Relaxed surfaces of AsPt4Te2 (R3m)

Miller indices refer to the conventional cell with roughly a = 3.9 Å, c = 35.4 Å. A slab's termination, or an adsorbate's site, needn't be the most stable one. Unless it was free, the lattice is the bulk crystal's, which may come from another functional.

A (0001) slab (AsPt4Te2), relaxed in r2SCAN+D4:
7
Lattice="3.8074 0 0 -1.9037 3.2973 0 0 0 22.7482" pbc="T T F"
Te 0 0 7.13
Pt 1.904 1.099 8.466
Pt 0 2.198 10.034
As 0 0 11.38
Pt 0 2.198 12.72
Pt 1.904 1.099 14.286
Te 0 0 15.622
